Relaxed structures: Cmc21 SrBi2Ta2O9(100) on Pnnm FeP2(101)

1 cell of SrBi2Ta2O9(100) on 1 of FeP2(101), with [001] along [10-1]; the film is strained by +1.8% and +1.6% in the plane and −1.0% along its normal. The learned potential PET-MAD placed the film on the substrate, for up to three pairs of terminations. DFT then relaxed up to 6 Å on each side of the interface, with the rest of the substrate held and the rest of the film rigid, and the same atoms of each slab alone.

The interface (8 Bi, 20 Fe, 36 O, 40 P, 4 Sr and 8 Ta atoms), relaxed in r2SCAN+rVV10:
116
Lattice="5.6158 0 0 0 5.6211 0 0 0 61.44" pbc="T T F"
P 5.399 3.595 6.612
P 2.589 4.847 6.611
Fe 3.391 2.865 6.957
Fe 0.584 5.574 6.954
P 4.145 0.76 7.095
P 1.336 2.056 7.095
P 1.305 4.899 8.849
P 4.111 3.536 8.852
Fe 4.841 0.008 9.26
Fe 2.03 2.805 9.259
P 2.793 0.748 9.639
P 5.598 2.064 9.639
P 2.808 3.545 11.197
P 0 4.886 11.197
Fe 3.544 0 11.603
Fe 0.736 2.811 11.603
P 1.471 0.735 12.008
P 4.279 2.076 12.008
P 1.499 3.545 13.571
P 4.307 4.886 13.571
Fe 2.235 0 13.977
Fe 5.043 2.811 13.977
P 0.163 0.735 14.382
P 2.971 2.076 14.382
P 0.191 3.545 15.945
P 2.999 4.886 15.945
Fe 0.927 0 16.351
Fe 3.735 2.811 16.351
P 4.47 0.735 16.756
P 1.662 2.076 16.756
P 4.498 3.545 18.319
P 1.69 4.886 18.319
Fe 5.234 0 18.725
Fe 2.426 2.811 18.725
P 3.162 0.735 19.131
P 0.354 2.076 19.131
P 3.19 3.545 20.694
P 0.382 4.886 20.694
Fe 3.925 0 21.099
Fe 1.117 2.811 21.099
P 1.853 0.735 21.505
P 4.661 2.076 21.505
P 1.881 3.545 23.068
P 4.689 4.886 23.068
Fe 2.617 0 23.473
Fe 5.425 2.811 23.473
P 0.545 0.738 23.873
P 3.363 2.075 23.879
P 0.559 3.551 25.436
P 3.379 4.877 25.453
Fe 1.304 5.619 25.826
Fe 4.117 2.802 25.866
P 2.044 2.077 26.228
P 4.854 0.73 26.26
P 2.071 4.903 27.767
P 4.797 3.566 27.942
Fe 0.033 0.042 28.196
Fe 2.736 2.825 28.232
P 0.753 2.048 28.435
P 3.518 0.722 28.712
O 0.473 4.934 30.108
O 3.276 0.188 30.254
Bi 2.313 3.839 30.638
Bi 5.263 0.534 31.581
O 1.629 0.699 32.53
O 4.678 4.353 32.509
Ta 1.884 1.051 34.347
O 3.203 2.505 34.317
O 0.368 2.449 34.37
Ta 4.688 3.879 34.363
O 3.244 5.324 34.725
O 0.424 5.261 34.766
Sr 4.692 1.101 36.403
O 1.769 1.321 36.403
O 4.58 3.654 36.402
Sr 1.886 3.873 36.403
O 0.45 5.243 38.088
O 3.257 5.351 38.093
Ta 1.87 1.07 38.468
O 0.35 2.432 38.479
O 3.162 2.539 38.475
Ta 4.679 3.903 38.47
O 1.728 0.708 40.308
O 4.548 4.268 40.308
Bi 5.011 0.861 41.3
Bi 2.196 4.109 41.306
O 0.614 2.393 42.496
O 3.42 2.583 42.498
O 0.615 5.2 42.561
O 3.42 5.394 42.562
Bi 2.2 1.299 43.757
Bi 5.007 3.673 43.757
O 4.539 1.458 44.752
O 1.735 3.518 44.751
Ta 4.68 1.092 46.591
Ta 1.872 3.881 46.589
O 0.353 5.246 46.581
O 3.164 5.346 46.581
O 0.448 2.436 46.967
O 3.255 2.537 46.97
O 4.58 0.843 48.656
Sr 1.886 1.062 48.656
Sr 4.692 3.912 48.657
O 1.769 4.132 48.657
O 0.43 2.453 50.268
O 3.237 2.518 50.268
Ta 4.672 1.104 50.701
Ta 1.864 3.87 50.699
O 3.19 5.323 50.747
O 0.38 5.27 50.754
O 4.598 1.66 52.505
O 1.793 3.315 52.505
Bi 2.093 1.578 53.788
Bi 4.899 3.41 53.774
O 0.496 2.221 54.9
O 3.306 2.779 54.899

The strained slab of Cmc21 SrBi2Ta2O9(100) alone (8 Bi, 36 O, 4 Sr and 8 Ta atoms), relaxed in r2SCAN+rVV10:
56
Lattice="5.6158 0 0 0 5.6211 0 0 0 38.4" pbc="T T F"
O 0.507 5.038 6.835
O 3.315 5.57 6.836
Bi 4.907 0.605 7.944
Bi 2.1 4.375 7.937
O 1.793 0.492 9.228
O 4.602 4.482 9.228
Ta 1.875 1.059 11.027
O 0.387 2.455 10.971
O 3.195 2.518 10.973
Ta 4.683 3.914 11.027
O 0.441 5.261 11.461
O 3.249 5.333 11.462
Sr 4.702 1.1 13.072
O 1.779 1.32 13.072
O 4.59 3.653 13.071
Sr 1.895 3.872 13.072
O 0.46 5.242 14.757
O 3.267 5.35 14.762
Ta 1.88 1.069 15.137
O 0.36 2.431 15.148
O 3.172 2.538 15.144
Ta 4.689 3.902 15.139
O 1.738 0.707 16.977
O 4.558 4.267 16.977
Bi 5.021 0.86 17.968
Bi 2.206 4.109 17.975
O 0.624 2.392 19.165
O 3.43 2.583 19.167
O 0.625 5.2 19.23
O 3.43 5.393 19.231
Bi 2.211 1.298 20.426
Bi 5.017 3.672 20.426
O 4.549 1.457 21.421
O 1.745 3.517 21.42
Ta 4.69 1.091 23.26
Ta 1.882 3.88 23.258
O 0.363 5.245 23.25
O 3.175 5.346 23.25
O 0.458 2.435 23.636
O 3.265 2.536 23.639
O 4.59 0.842 25.325
Sr 1.895 1.061 25.325
Sr 4.702 3.911 25.326
O 1.779 4.131 25.326
O 0.44 2.452 26.936
O 3.247 2.517 26.937
Ta 4.682 1.103 27.37
Ta 1.874 3.869 27.368
O 0.39 5.269 27.423
O 3.2 5.322 27.416
O 4.609 1.659 29.174
O 1.803 3.314 29.173
Bi 4.909 3.409 30.443
Bi 2.103 1.577 30.457
O 0.506 2.22 31.569
O 3.316 2.778 31.568
